Relaxed crystal structures

CuRhTe4 (P2/m), relaxed in r2SCAN+D4:
{"group": "P2/m", "cell": {"a": 7.099, "b": 3.961, "c": 5.336, "beta": 91.02}, "sites": [["Rh", "1a", 0, 0, 0], ["Cu", "1e", 0.5, 0.5, 0], ["Te", "2m", 0.3377, 0, 0.2181], ["Te", "2n", 0.8739, 0.5, 0.2842]]}

AgRhTe4 (P2/m), no spin, relaxed in r2SCAN+D4:
{"group": "P2/m", "cell": {"a": 7.43, "b": 4.072, "c": 5.235, "beta": 91.14}, "sites": [["Rh", "1a", 0, 0, 0], ["Ag", "1e", 0.5, 0.5, 0], ["Te", "2m", 0.3199, 0, 0.2349], ["Te", "2n", 0.8817, 0.5, 0.2815]]}

Sc2RhTe6 (P-31m), relaxed in r2SCAN+D4:
{"group": "P-31m", "cell": {"a": 6.4, "c": 7.352}, "sites": [["Rh", "1a", 0, 0, 0], ["Sc", "2c", "1/3", "2/3", 0], ["Te", "6k", 0.3153, 0, 0.2503]]}

SbTe2 (P-3m1), relaxed in r2SCAN+D4:
{"group": "P-3m1", "cell": {"a": 4.125, "c": 6.544}, "sites": [["Sb", "1a", 0, 0, 0], ["Te", "2d", "1/3", "2/3", 0.2817]]}

CuPtTe (P-3m1), relaxed in r2SCAN+D4:
{"group": "P-3m1", "cell": {"a": 4.001, "c": 8.171}, "sites": [["Pt", "2c", 0, 0, 0.1758], ["Cu", "2d", "1/3", "2/3", 0.9805], ["Te", "2d", "1/3", "2/3", 0.3353]]}

ZnRhTe (P-3m1), relaxed in r2SCAN+D4:
{"group": "P-3m1", "cell": {"a": 3.974, "c": 8.323}, "sites": [["Rh", "2c", 0, 0, 0.1736], ["Zn", "2d", "1/3", "2/3", 0.9675], ["Te", "2d", "1/3", "2/3", 0.3362]]}

LiPtTe (P-3m1), relaxed in r2SCAN+D4:
{"group": "P-3m1", "cell": {"a": 4.351, "c": 7.546}, "sites": [["Pt", "2c", 0, 0, 0.1861], ["Li", "2d", "1/3", "2/3", 0.9181], ["Te", "2d", "1/3", "2/3", 0.2898]]}

PtAuTiTe6 (P312), relaxed in r2SCAN+D4:
{"group": "P312", "cell": {"a": 7.019, "c": 5.62}, "sites": [["Pt", "1a", 0, 0, 0], ["Ti", "1c", "1/3", "2/3", 0], ["Au", "1e", "2/3", "1/3", 0], ["Te", "6l", 0.3162, 0.9869, 0.2663]]}

Cu3Pt2RhTe6 (P-31m), relaxed in r2SCAN+D4:
{"group": "P-31m", "cell": {"a": 6.9, "c": 12.449}, "sites": [["Rh", "2e", 0, 0, 0.2877], ["Pt", "4h", "1/3", "2/3", 0.292], ["Cu", "6k", 0.6665, 0, 0.0419], ["Te", "6k", 0.3327, 0, 0.1654], ["Te", "6k", 0.6763, 0, 0.3976]]}

CuRhTe2 (P-3m1), no spin, relaxed in r2SCAN+D4:
{"group": "P-3m1", "cell": {"a": 3.943, "c": 12.456}, "sites": [["Cu", "2d", "1/3", "2/3", 0.0452], ["Rh", "2c", 0, 0, 0.2866], ["Te", "2d", "1/3", "2/3", 0.394], ["Te", "2d", "1/3", "2/3", 0.8369]]}

RhTi4Te10 (C2/m), relaxed in r2SCAN+rVV10:
{"group": "C2/m", "cell": {"a": 15.156, "b": 3.785, "c": 14.216, "beta": 88.08}, "sites": [["Rh", "2a", 0, 0, 0], ["Ti", "4i", 0.1968, 0, 0.6057], ["Ti", "4i", 0.4101, 0, 0.1835], ["Te", "4i", 0.166, 0, 0.9243], ["Te", "4i", 0.3651, 0, 0.518], ["Te", "4i", 0.5718, 0, 0.1086], ["Te", "4i", 0.7636, 0, 0.7235], ["Te", "4i", 0.9692, 0, 0.313]]}

RhTi3Te5 (P63mc), relaxed in r2SCAN+rVV10:
{"group": "P6_3mc", "cell": {"a": 3.909, "c": 32.099}, "sites": [["Rh", "2a", 0, 0, 0.0457], ["Ti", "2a", 0, 0, 0.1425], ["Ti", "2a", 0, 0, 0.2514], ["Ti", "2a", 0, 0, 0.3595], ["Te", "2b", "1/3", "2/3", 0.0024], ["Te", "2b", "1/3", "2/3", 0.5908], ["Te", "2b", "1/3", "2/3", 0.1974], ["Te", "2b", "1/3", "2/3", 0.8048], ["Te", "2b", "1/3", "2/3", 0.4092]]}

Li6Ir7Te14 (P-3m1), relaxed in r2SCAN+D4:
{"group": "P-3m1", "cell": {"a": 4.091, "c": 40.454}, "sites": [["Ir", "1a", 0, 0, 0], ["Ir", "2c", 0, 0, 0.1464], ["Ir", "2c", 0, 0, 0.2923], ["Ir", "2c", 0, 0, 0.4342], ["Li", "2c", 0, 0, 0.0732], ["Li", "2c", 0, 0, 0.2196], ["Li", "2c", 0, 0, 0.3651], ["Te", "2d", "1/3", "2/3", 0.0319], ["Te", "2d", "1/3", "2/3", 0.1782], ["Te", "2d", "1/3", "2/3", 0.3241], ["Te", "2d", "1/3", "2/3", 0.4669], ["Te", "2d", "1/3", "2/3", 0.5964], ["Te", "2d", "1/3", "2/3", 0.7395], ["Te", "2d", "1/3", "2/3", 0.8855]]}

Li9Pt2Ir8Te20 (P-3m1), relaxed in r2SCAN+rVV10:
{"group": "P-3m1", "cell": {"a": 4.094, "c": 58.732}, "sites": [["Li", "1a", 0, 0, 0], ["Li", "2c", 0, 0, 0.1009], ["Li", "2c", 0, 0, 0.2019], ["Li", "2c", 0, 0, 0.3027], ["Li", "2c", 0, 0, 0.4035], ["Ir", "2c", 0, 0, 0.0504], ["Ir", "2c", 0, 0, 0.1513], ["Ir", "2c", 0, 0, 0.2522], ["Ir", "2c", 0, 0, 0.3529], ["Pt", "2c", 0, 0, 0.4558], ["Te", "2d", "1/3", "2/3", 0.0724], ["Te", "2d", "1/3", "2/3", 0.1733], ["Te", "2d", "1/3", "2/3", 0.2741], ["Te", "2d", "1/3", "2/3", 0.3749], ["Te", "2d", "1/3", "2/3", 0.4791], ["Te", "2d", "1/3", "2/3", 0.5674], ["Te", "2d", "1/3", "2/3", 0.669], ["Te", "2d", "1/3", "2/3", 0.7697], ["Te", "2d", "1/3", "2/3", 0.8706], ["Te", "2d", "1/3", "2/3", 0.9715]]}

Li3Zr2Ir4Te12 (Pm), relaxed in r2SCAN+rVV10:
{"group": "Pm", "cell": {"a": 7.01, "b": 4.048, "c": 18.145, "beta": 89.93}, "sites": [["Ir", "1a", 0, 0, 0.0742], ["Ir", "1b", 0.5, 0.5, 0.0743], ["Ir", "1a", 0.0001, 0, 0.3926], ["Ir", "1b", 0.4983, 0.5, 0.3904], ["Zr", "1a", -0.0034, 0, 0.7436], ["Zr", "1b", 0.504, 0.5, 0.7434], ["Li", "1a", 0.0003, 0, 0.2315], ["Li", "1b", 0.4989, 0.5, 0.2318], ["Li", "1a", 0.0013, 0, 0.5523], ["Te", "1a", 0.6667, 0, 0.0008], ["Te", "1b", 0.1669, 0.5, 0.0007], ["Te", "1a", 0.3331, 0, 0.1437], ["Te", "1b", 0.8333, 0.5, 0.1435], ["Te", "1a", 0.667, 0, 0.3201], ["Te", "1b", 0.1651, 0.5, 0.3222], ["Te", "1a", 0.3383, 0, 0.465], ["Te", "1b", 0.8267, 0.5, 0.4646], ["Te", "1a", 0.6642, 0, 0.6454], ["Te", "1b", 0.1704, 0.5, 0.6464], ["Te", "1a", 0.333, 0, 0.8385], ["Te", "1b", 0.8342, 0.5, 0.8401]]}

Li3Zr2Ir4Te12 (P2/m), relaxed in r2SCAN+D4:
{"group": "P2/m", "cell": {"a": 7.019, "b": 4.053, "c": 36.512, "beta": 89.94}, "sites": [["Ir", "2m", -0.0002, 0, 0.0733], ["Ir", "2n", 0.4997, 0.5, 0.0734], ["Ir", "2m", -0.0001, 0, 0.2309], ["Ir", "2n", 0.498, 0.5, 0.2299], ["Zr", "2m", 0.9969, 0, 0.4081], ["Zr", "2n", 0.5041, 0.5, 0.408], ["Li", "2m", 0, 0, 0.1516], ["Li", "2n", 0.4988, 0.5, 0.1517], ["Li", "2m", 0.0014, 0, 0.3112], ["Te", "2m", 0.6664, 0, 0.0369], ["Te", "2n", 0.1667, 0.5, 0.0368], ["Te", "2m", 0.3328, 0, 0.1078], ["Te", "2n", 0.833, 0.5, 0.1077], ["Te", "2m", 0.6666, 0, 0.1952], ["Te", "2n", 0.165, 0.5, 0.1962], ["Te", "2m", 0.3376, 0, 0.267], ["Te", "2n", 0.8269, 0.5, 0.2669], ["Te", "2m", 0.6654, 0, 0.3591], ["Te", "2n", 0.1697, 0.5, 0.3595], ["Te", "2m", 0.3335, 0, 0.4548], ["Te", "2n", 0.834, 0.5, 0.4558]]}

Li3Zr2Ir4Te12 (P-3m1), relaxed in r2SCAN+D4:
{"group": "P-3m1", "cell": {"a": 8.054, "c": 18.199}, "sites": [["Zr", "1a", 0, 0, 0], ["Zr", "3e", 0.5, 0, 0], ["Li", "6i", 0.5002, 0.4998, 0.195], ["Ir", "2c", 0, 0, 0.3549], ["Ir", "6i", 0.5005, 0.4995, 0.3526], ["Te", "6i", 0.1654, 0.8346, 0.0977], ["Te", "2d", "1/3", "2/3", 0.902], ["Te", "6i", 0.167, 0.833, 0.4268], ["Te", "2d", "1/3", "2/3", 0.5752], ["Te", "6i", 0.1639, 0.8361, 0.7177], ["Te", "2d", "1/3", "2/3", 0.283]]}

Li3Zr2Ir4Te12 (P2/m), relaxed in r2SCAN+D4:
{"group": "P2/m", "cell": {"a": 19.826, "b": 4.016, "c": 9.275, "beta": 134.04}, "sites": [["Zr", "1a", 0, 0, 0], ["Zr", "1e", 0.5, 0.5, 0], ["Ir", "2n", 0.1616, 0.5, -0.017], ["Ir", "2m", 0.3318, 0, -0.0329], ["Li", "1f", 0, 0.5, 0.5], ["Li", "2n", 0.3394, 0.5, 0.4745], ["Te", "2m", 0.1969, 0, 0.2284], ["Te", "2n", 0.3393, 0.5, 0.167], ["Te", "2m", 0.5213, 0, 0.2553], ["Te", "2n", 0.7022, 0.5, 0.2717], ["Te", "2m", 0.8475, 0, 0.2169], ["Te", "2n", 0.0328, 0.5, 0.2644]]}

Li3Zr2Ir4Te12 (P2/m), relaxed in r2SCAN+D4:
{"group": "P2/m", "cell": {"a": 6.976, "b": 4.028, "c": 36.245, "beta": 89.96}, "sites": [["Li", "1a", 0, 0, 0], ["Li", "1e", 0.5, 0.5, 0], ["Li", "1c", 0, 0, 0.5], ["Li", "1h", 0.5, 0.5, 0.5], ["Li", "2m", 0.0027, 0, 0.3055], ["Ir", "2m", 0, 0, 0.0795], ["Ir", "2n", 0.4998, 0.5, 0.0795], ["Ir", "2m", 0.001, 0, 0.2277], ["Ir", "2n", 0.4995, 0.5, 0.2265], ["Zr", "2m", -0.0047, 0, 0.4018], ["Zr", "2n", 0.5054, 0.5, 0.4017], ["Te", "2m", 0.6667, 0, 0.0445], ["Te", "2n", 0.1667, 0.5, 0.0445], ["Te", "2m", 0.3331, 0, 0.1167], ["Te", "2n", 0.833, 0.5, 0.1167], ["Te", "2m", 0.6678, 0, 0.1902], ["Te", "2n", 0.1662, 0.5, 0.1913], ["Te", "2m", 0.3396, 0, 0.263], ["Te", "2n", 0.8276, 0.5, 0.2628], ["Te", "2m", 0.6642, 0, 0.3528], ["Te", "2n", 0.1707, 0.5, 0.3537], ["Te", "2m", 0.3335, 0, 0.4511], ["Te", "2n", 0.8339, 0.5, 0.452]]}
